Relaxed structures: amorphous Ge29In20Te51

A learned potential made each cell by melting and quenching, and DFT then relaxed it at 0 K.

A cell of the glass, with its volume free (Ge29In20Te51), relaxed in r2SCAN+rVV10:
100
Lattice="14.7895 0 0 0 14.7895 0 0 0 14.7895" pbc="T T T"
Te 9.912 0.347 0.49
Ge 3.224 7.128 0.459
In 6.853 1.515 0.603
Te 0.874 4.562 0.727
Ge 5.322 5.796 0.84
In 9.107 5.752 1.14
Ge 6.879 9.35 1.613
Te 4.735 3.396 1.704
Ge 6.477 13.834 1.657
Te 2.348 0.572 1.755
Te 2.529 11.632 1.766
Ge 14.654 2.484 2.16
Ge 12.54 3.996 2.348
In 14.575 8.504 2.592
Te 8.431 3.161 2.681
Te 13.633 12.751 2.662
Te 6.366 6.971 2.998
Te 2.348 7.16 3.046
Ge 4.527 13 3.063
Ge 1.274 13.457 3.277
Ge 9.761 7.069 3.413
Te 9.869 9.661 3.399
Te 8.459 13.405 3.41
Te 12.575 6.462 3.493
Te 12.089 0.811 3.827
Te 5.747 10.613 3.816
Ge 10.78 3.073 3.873
In 3.05 9.76 3.907
Ge 6.33 4.022 4.286
In 14.001 10.572 4.431
Te 0.782 3.456 4.551
Te 5.456 1.409 4.748
Ge 2.85 13.38 5.316
Ge 10.985 13.687 5.557
Ge 8.079 10.852 5.748
Ge 9.06 6.884 5.823
In 11.671 9.781 5.751
In 7.378 14.466 5.813
In 13.795 5.31 5.895
Te 1.602 11.024 6.018
In 14.136 1.441 6.076
Te 3.831 5.179 6.313
In 10.327 3.066 6.45
Te 7.959 4.607 6.659
Te 7.295 8.469 6.942
Te 13.4 13.563 6.852
In 4.009 2.437 6.967
Te 5.935 12.389 7.116
Te 1.988 0.457 7.186
Te 11.289 7.233 7.183
Te 0.456 7.411 7.189
Te 9.629 0.473 7.35
Te 10.2 11.314 7.631
Te 12.802 3.42 7.79
Te 4.209 9.21 8.218
Ge 2.515 6.015 8.482
In 6.145 5.736 8.968
Te 5.807 2.579 9.161
In 9.68 8.882 9.207
Te 1.3 3.727 9.417
Ge 13.839 12.935 9.537
Ge 2.396 10.728 9.58
In 14.12 7.844 9.799
In 6.287 12.597 9.896
Ge 4.031 7.376 10.174
Te 0.358 0.37 10.278
Te 8.985 6.389 10.56
Te 12.195 9.716 10.71
Te 7.75 0.037 10.795
Te 11.294 1.57 10.93
In 3.616 2.816 10.877
Ge 11.862 13.685 10.952
Te 12.815 5.649 11.08
Te 8.184 10.733 11.064
Te 1.675 8.571 11.282
Ge 9.503 13.035 11.449
Te 4.054 11.85 11.454
Ge 13.801 2.003 11.808
In 5.432 9.132 11.86
Ge 0.281 4.337 11.985
Te 3.93 0.616 12.591
Te 3.91 5.033 12.607
Ge 7.676 7.482 12.567
In 12.095 7.847 12.92
Te 7.352 3.138 12.993
Te 0.513 12.088 13.113
Ge 12.982 13.23 13.195
In 10.098 2.4 13.427
Ge 1.334 6.594 13.507
Ge 9.486 12.962 13.905
In 1.565 14.565 13.884
Ge 7.252 5.539 14.083
Te 13.632 0.86 14.241
Te 9.626 8.424 14.181
Ge 2.93 3.106 14.376
Te 14.366 8.562 14.537
Te 7.109 12.126 14.548
Te 11.496 4.586 14.717
Te 4.594 9.344 14.747
Te 11.577 11.579 14.651

A cell of the glass, with its volume free (Ge29In20Te51), relaxed in r2SCAN+rVV10:
100
Lattice="14.724 0 0 0 14.724 0 0 0 14.724" pbc="T T T"
In 2.458 2.332 0.033
Te 2.794 6.842 0.164
Te 10.024 4.467 0.418
In 13.037 9.57 0.353
Te 4.623 11.116 0.889
In 8.71 9.232 1.264
Te 6.512 7.527 1.374
In 10.395 13.435 1.537
Te 11.177 7.828 1.619
Ge 3.071 13.475 1.631
Te 5.334 0.348 1.663
Ge 0.517 5.797 1.688
In 4.415 3.265 1.886
Te 0.583 10.125 1.949
Ge 14.125 14.32 1.897
Te 11.959 1.193 2.009
Ge 9.015 2.696 2.391
Te 8.02 11.777 2.409
Te 1.335 1.22 2.535
Te 6.818 4.243 3.316
Ge 0.708 7.783 3.264
Te 2.257 4.631 3.465
Te 11.649 11.728 3.562
Ge 3.118 7.259 3.959
In 10.545 4.135 4.138
Te 13.319 4.891 4.087
Ge 13.426 13.548 4.245
Te 8.768 0.272 4.331
Ge 11.097 8.632 4.264
Te 3.536 12.595 4.383
In 5.862 14.384 4.4
Ge 13.36 7.495 4.64
Te 9.279 6.688 4.771
Ge 9.283 12.277 4.812
Te 6.084 9.102 4.897
Ge 3.428 9.986 5.122
Ge 12.051 0.642 5.279
Te 4.512 1.948 5.579
Ge 6.84 3.214 5.821
Te 0.09 11.863 5.792
Te 14.532 1.588 5.95
Te 2.922 6.367 6.546
In 7.792 10.559 6.679
In 1.828 14.12 6.696
Ge 8.443 1.456 6.832
Te 10.562 3.141 6.964
Te 6.197 12.855 6.967
In 14.58 4.639 7.204
Te 10.453 9.648 7.177
In 5.168 7.884 7.331
Te 13.565 7.872 7.262
In 9.402 5.727 7.455
In 12.605 11.542 7.569
Te 6.638 5.171 7.679
Te 11.214 14.047 7.664
Ge 4.015 0.608 7.904
Te 3.188 10.358 7.885
In 1.404 8.215 8.366
In 13.545 0.77 8.508
Te 2.352 2.64 8.577
Te 7.092 8.999 9.162
In 7.041 13.817 9.442
Te 6.455 1.829 9.461
Te 0.699 13.749 9.638
Te 10.847 6.621 9.699
Ge 3.9 4.535 9.783
Te 13.148 3.179 9.898
Ge 10.183 9.396 9.922
Te 1.502 5.856 10.155
Te 12.596 10.892 10.336
Te 4.488 12.736 10.439
Te 9.208 12.575 10.635
Ge 2.205 1.004 10.8
Ge 14.696 9.277 10.795
Ge 5.894 10.506 11.022
Te 9.895 2.654 11.33
Ge 0.055 2.099 11.679
Te 7.39 5.39 11.904
Te 4.382 8.611 11.946
Ge 5.755 1.623 11.97
Ge 10.103 5.313 12.049
Te 1.218 11.054 12.334
Te 4.054 3.597 12.397
Te 13.105 0.202 12.541
Ge 7.628 11.511 12.482
Te 13.347 7.841 12.715
Ge 5.009 14.049 12.717
In 0.938 6.166 12.909
Ge 7.858 2.297 13.098
Te 9.061 9.376 13.1
In 6.678 7.728 13.337
Te 2.552 14.382 13.594
In 11.189 1.928 13.93
Te 14.68 3.649 13.85
Te 8.94 0.031 14.016
Te 11.803 11.94 14.093
Ge 14.304 13.131 14.224
In 2.567 9.67 14.367
Ge 6.506 12.842 14.424
Ge 7.383 4.328 14.494

A cell of the glass, with its volume free (Ge29In20Te51), relaxed in r2SCAN+rVV10:
100
Lattice="14.7702 0 0 0 14.7702 0 0 0 14.7702" pbc="T T T"
Ge 14.18 10.389 0.058
Ge 9.894 8.235 0.157
Te 1.657 4.705 0.446
Te 6.507 6.427 0.529
Te 1.184 12.734 0.615
Ge 6.328 2.422 0.661
Te 12.416 14.417 0.74
In 3.696 6.73 1.028
Te 9.957 10.883 1.134
Ge 12.461 11.849 1.244
In 4.916 13.801 1.308
Te 12.033 3.195 1.729
In 13.218 6.382 1.829
Te 7.788 14.34 1.825
In 3.574 11.437 1.902
Ge 0.295 0.096 2.025
Te 14.439 8.943 2.34
Te 10.468 6.829 2.399
Te 6.396 9.794 2.483
In 10.733 0.745 2.994
Te 5.633 3.626 3.049
Ge 14.417 2.779 3.155
Te 3.23 0.533 3.261
Ge 2.908 3.615 3.299
In 8.031 11.882 3.561
Te 3.059 6.576 3.722
Ge 11.961 9.239 3.814
Te 12.733 11.994 3.936
Ge 6.594 1.232 4.095
Te 14.269 5.334 4.265
Ge 10.349 13.166 4.285
Ge 5.581 7.306 4.418
Te 2.413 10.892 4.383
Te 8.957 2.622 4.463
Ge 11.761 4.249 4.659
In 0.774 13.695 4.914
Ge 8.884 6.201 5.101
Te 12.98 1.838 5.359
Te 8.986 8.947 5.515
Ge 3.151 0.598 5.99
Te 2.809 3.339 6.037
Te 13.57 8.71 6.012
Ge 4.438 11.112 6.147
In 6.932 12.819 6.059
Te 6.507 5.433 6.357
Ge 4.634 8.605 6.448
Te 5.798 0.703 6.754
Te 9.77 13.648 6.795
Te 10.662 5.186 7.001
Te 2.19 7.725 7.029
In 9.386 1.768 7.233
In 0.228 2.699 7.298
Te 13.145 12.346 7.695
Ge 8.134 8.877 7.941
Te 2.624 12.1 7.859
Ge 0.915 0.2 8.02
Ge 6.128 7.414 8.042
In 0.557 10.069 8.005
In 12.478 7.171 8.077
Ge 7.131 2.838 8.43
Te 6.907 11.159 8.63
Te 14.182 4.922 8.935
In 2.088 5.88 9.161
Te 11.653 1.475 9.359
Ge 13.669 14.381 9.357
Te 4.261 4.135 9.589
Te 10.207 8.414 9.58
In 11.878 10.731 9.599
Ge 4.206 13.305 9.785
Te 2.548 0.787 10.073
Te 8.251 5.042 10.055
Ge 5.808 6.165 10.169
Te 14.02 8.997 10.287
Te 7.018 0.877 10.43
Te 3.943 9.374 10.502
In 9.753 0.148 10.903
In 7.946 11.147 11.247
Te 10.547 12.246 11.647
Te 13.977 13.367 11.749
Te 2.034 6.894 11.795
In 7.76 3.15 12.084
Ge 5.027 7.54 12.171
Ge 1.905 10.013 12.162
Te 3.253 12.483 12.196
Te 14.526 2.792 12.282
Te 7.734 8.601 12.428
Ge 1.516 14.486 12.417
Te 10.988 5.305 12.727
Ge 0.353 5.291 13.012
Te 6.71 12.634 13.351
Te 9.581 1.44 13.493
Te 12.179 8.784 13.486
Te 5.625 4.375 13.597
In 12.035 2.899 13.659
Ge 13.023 6.333 13.93
Te 4.319 1.081 14.201
In 6.304 9.97 14.443
Ge 9.158 13.191 14.464
In 1.355 1.523 14.638
Te 3.411 9.389 14.59

A cell of the glass, with its volume free (Ge29In20Te51), relaxed in r2SCAN+rVV10:
100
Lattice="14.6506 0 0 0 14.6506 0 0 0 14.6506" pbc="T T T"
Te 13.891 0.034 0.148
Te 0.245 10.145 0.126
Te 7.498 2.391 0.284
In 10.159 1.258 0.485
Te 11.889 3.413 0.457
Te 1.43 3.373 0.726
Ge 11.488 6.373 1.14
Te 11.096 10.856 1.334
Te 8.854 6.44 1.446
Ge 3.161 1.478 1.486
Te 6.41 9.408 1.573
Te 2.241 12.103 2.258
Ge 3.27 7.08 2.42
In 5.542 2.28 2.466
Te 5.42 5.163 2.454
Ge 8.502 12.446 2.56
Te 6.266 13.899 2.729
Ge 1.67 5.038 2.776
In 13.508 10.035 2.758
In 4.935 11.477 2.92
Te 10.451 14.364 2.863
In 13.853 0.071 3.024
Ge 8.789 8.703 2.98
Ge 1.922 14.644 3.135
Te 11.983 7.514 3.648
Te 1.311 8.725 3.708
In 8.671 4.223 3.775
Ge 14.511 6.527 3.92
Te 12.807 2.517 4.126
Te 1.942 3.157 4.625
Ge 4.859 7.886 4.643
Te 13.457 12.331 4.557
Ge 10.236 1.759 4.736
Te 7.525 7.217 4.91
Te 6.402 2.491 5.222
Te 8.95 11.606 5.187
In 1.638 11.654 5.286
Te 4.594 10.446 5.517
Te 3.254 14.172 5.459
Ge 8.125 14.185 5.784
In 4.198 4.053 6.084
Te 0.028 6.269 6.536
In 11.943 6.601 6.646
In 14.17 3.051 6.806
Te 10.157 4.38 6.826
Te 4.124 6.698 6.955
Te 10.371 0.42 7.135
Ge 7.028 11.023 7.172
Te 10.542 8.947 7.284
Ge 7.849 8.226 7.366
In 11.831 12.252 7.423
Te 0.523 10.377 7.615
Te 6.25 13.642 7.634
In 2.065 0.478 7.89
Te 13.984 0.056 8.065
Ge 8.569 5.94 8.37
Te 3.283 2.95 8.63
Ge 11.908 3.354 8.689
Te 6.945 3.969 9.048
Te 4.547 10.081 9.047
Ge 0.928 4.257 9.232
Ge 2.259 11.397 9.274
Te 8.83 11.354 9.516
Te 12.47 5.863 9.828
In 4.911 5.806 10.07
Ge 10.618 9.31 10.055
Te 3.274 13.871 10.135
Te 2.156 6.669 10.246
Ge 9.962 6.805 10.233
In 6.166 12.309 10.358
Ge 10.418 14.627 10.618
Te 6.695 7.934 10.721
Ge 13.914 9.537 10.741
In 13.206 14.483 10.928
Te 10.403 2.636 10.952
Te 6.7 0.656 11.237
Te 12.302 11.583 11.505
Te 0.587 2.809 11.584
Ge 4.091 1.46 11.691
Ge 7.692 3.36 11.744
Ge 4.293 9.147 11.684
Te 1.526 10.724 11.742
In 1.113 13.793 12.265
In 12.73 4.051 12.432
Te 4.87 4.193 12.565
Te 9.501 5.642 12.56
In 2.046 5.348 12.851
Te 9.178 9.561 13.044
Te 5.378 11.37 13.008
Ge 13.365 8.707 13.119
Ge 7.626 7.374 13.193
Te 9.79 13.878 13.222
Ge 6.958 14.507 13.848
Te 14.121 6.254 13.944
Te 3.625 14.593 13.986
In 12.93 12.163 14.211
Te 3.193 7.728 14.34
In 5.569 6.192 14.506
Ge 11.232 8.627 14.486
Ge 7.653 11.311 14.64

A cell of the glass, with its volume free (Ge29In20Te51), relaxed in r2SCAN+rVV10:
100
Lattice="14.673 0 0 0 14.673 0 0 0 14.673" pbc="T T T"
Te 5.843 2.458 0.047
Ge 7.682 7.467 0.048
Ge 0.083 4.291 0.433
Te 10.09 2.404 0.847
Ge 5.326 8.729 0.826
Ge 4.422 5.153 0.867
In 11.629 0.146 1.2
Te 2.897 7.557 1.217
Te 8.219 13.265 1.156
In 3.846 0.845 1.315
Te 14.394 1.016 1.258
Te 9.93 8.593 1.858
In 7.661 2.576 2.139
Ge 5.786 13.738 2.215
Te 12.177 12.36 2.515
In 9.514 11.222 2.673
In 1.693 14.244 2.838
Te 7.391 5.274 2.941
Te 3.41 3.54 3.041
Te 12.224 4.726 3.111
Te 2.244 11.24 3.077
Te 13.638 9.051 3.223
Te 6.226 9.553 3.254
Ge 0.629 4.155 3.402
In 1.121 6.918 3.432
Ge 4.847 11.752 3.523
Te 6.678 0.792 4.134
Te 11.435 0.924 4.547
In 12.197 7.048 4.634
In 4.994 6.952 4.732
Ge 10.931 3.494 5.013
Ge 3.659 0.156 5.111
Ge 8.796 4.88 5.097
Te 8.937 11.646 5.389
In 9.039 14.471 5.398
Te 9.495 7.405 5.468
Ge 3.857 4.297 5.717
Ge 13.702 10.069 5.726
Ge 1.546 10.663 5.689
Te 0.897 14.269 5.723
Te 2.314 8.088 5.796
Te 5.101 12.567 6.013
Te 1.085 4.51 6.259
In 11.526 11.432 6.751
Te 7.257 4.119 6.996
Te 4.255 1.87 7.114
Te 13.556 7.758 7.052
In 1.414 1.903 7.311
Te 6.345 8.206 7.25
Te 11.905 3.957 7.385
Ge 3.214 11.335 7.514
Te 8.235 0.358 8.018
Te 12.318 13.864 8.094
In 10.821 7.282 8.189
Ge 4.176 9.149 8.435
In 9.453 3.06 8.564
In 7.058 11.932 8.733
Te 9.919 10.175 8.795
Te 3.859 5.52 8.997
Ge 2.171 7.683 9.21
Te 0.568 10.861 9.207
Te 3.693 13.434 9.173
Ge 9.989 13.885 9.787
In 6.405 6.814 9.912
Ge 13.146 12.29 10.074
Te 1.24 1.702 10.186
Te 9.23 5.652 10.283
Ge 13.443 2.974 10.441
Te 14.377 5.507 10.385
Te 5.782 9.687 10.519
Te 5.838 2.377 10.728
Te 12.742 8.659 10.696
Te 10.286 1.687 10.952
Ge 11.228 10.897 11.036
Ge 1.899 12.45 10.952
In 3.203 3.693 11.121
Ge 4.86 14.62 11.351
Te 7.287 13.459 11.562
Te 2.553 7.834 12.014
In 3.468 10.536 12.004
Ge 10.669 7.183 12.228
In 14.136 13.696 12.163
Ge 12.724 5.685 12.425
Ge 8.127 4.517 12.575
Ge 7.859 1.943 12.664
In 0.018 8.788 12.717
Te 5.999 6.088 12.844
Te 8.552 9.429 12.886
Te 12.983 3.144 13.246
Ge 0.72 1.128 13.309
Te 11.215 13.533 13.307
Te 3.027 14.316 13.483
In 7.118 11.694 13.735
Te 2.518 3.844 13.971
Te 0.021 11.302 14.052
Ge 10.985 9.119 14.154
Te 9.741 5.551 14.373
Te 13.751 6.863 14.647
Ge 12.085 11.404 14.609
Te 4.491 11.186 14.659

A cell of the glass, with its volume free (Ge29In20Te51), relaxed in r2SCAN+rVV10:
100
Lattice="14.7261 0 0 0 14.7261 0 0 0 14.7261" pbc="T T T"
Te 10.129 1.827 0.132
Te 4.252 14.054 0.346
Te 14.006 14.628 0.254
Te 13.444 7.124 0.535
Te 12.189 10.715 0.539
Ge 0.564 5.22 0.83
In 1.82 9.577 0.907
Ge 10.4 12.489 1.176
In 7.763 5.307 1.499
Te 7.23 8.085 1.46
Te 3.708 3.758 1.574
In 6.653 13.02 1.649
Ge 2.779 6.301 1.91
Te 10.509 4.864 1.964
In 1.462 1.962 2.384
Te 4.061 10.357 2.393
Te 7.125 0.938 2.482
Te 13.984 3.686 2.585
Ge 2.854 14.457 2.662
Ge 4.869 7.806 2.767
Ge 12.208 9.538 2.84
Te 0.867 12.793 3.091
Te 0.036 8.879 3.155
In 11.072 7.209 3.477
Te 12.028 0.666 3.638
Ge 9.772 12.71 3.645
Te 7.454 11.245 3.717
Te 6.549 4.401 3.908
In 9.266 0.679 4.341
In 3.61 3.905 4.52
Ge 4.312 0.499 4.708
Te 11.539 11.136 4.8
Te 1.924 6.169 5.2
In 3.043 9.867 5.227
Ge 14.626 4.303 5.278
Te 1.858 1.533 5.392
Te 10.154 3.502 5.381
Te 5.267 8.081 5.356
Te 8.878 7.561 5.478
Te 12.674 6.259 5.71
In 0.3 10.611 5.677
Ge 0.694 13.463 5.699
Ge 8.122 5.042 5.875
Ge 13.133 14.655 5.89
In 6.868 12.53 6.229
Te 4.026 12.857 6.181
Te 7.789 0.461 6.816
Ge 14.118 8.182 6.984
Te 4.706 3.672 7.301
Te 13.605 2.033 7.394
Te 11.594 13.266 7.606
Te 8.464 10.973 7.849
Ge 3.06 5.88 7.852
In 10.384 7.277 7.898
In 11.004 2.874 8.038
Ge 6.867 5.05 8.115
Te 12.069 9.502 8.207
Ge 9.888 0.417 8.558
Ge 6.152 7.513 8.556
Te 4.35 9.957 8.61
Te 0.769 11.128 8.84
Ge 3.314 12.801 8.978
In 14.167 6.469 9.092
Te 1.242 4.245 9.221
Te 1.819 0.512 9.341
Te 11.444 5.239 9.639
In 13.9 13.436 9.568
In 4.533 1.99 9.807
Te 7.664 3.147 9.845
In 6.593 11.259 9.901
Te 8.413 8.232 9.992
Te 5.625 13.948 10.189
Te 4.692 6.536 10.65
Te 8.891 14.219 10.908
Ge 3.745 9.026 10.994
Ge 11.641 9.086 10.975
Te 12.623 1.025 11.064
In 1.204 9.838 11.346
Te 14.035 7.772 11.644
Te 12.577 11.662 11.61
Ge 2.059 4.824 11.829
Ge 2.082 0.369 12.006
Ge 8.601 4.319 12.091
Ge 8.183 6.762 12.161
Ge 11.14 13.804 12.175
Te 5.562 10.295 12.513
Te 3.497 2.572 12.56
In 11.21 3.403 12.567
Ge 3.396 12.847 12.742
Ge 14.608 1.247 12.843
Te 14.479 3.884 13.069
In 5.985 7.515 13.554
Te 9.991 7.884 13.7
Te 1.105 11.492 13.653
In 7.357 0.822 13.829
Te 6.628 4.075 13.939
Te 3.044 7.393 14.121
Ge 11.441 5.728 14.243
Te 8.329 12.102 14.305
Ge 11.396 14.369 14.603
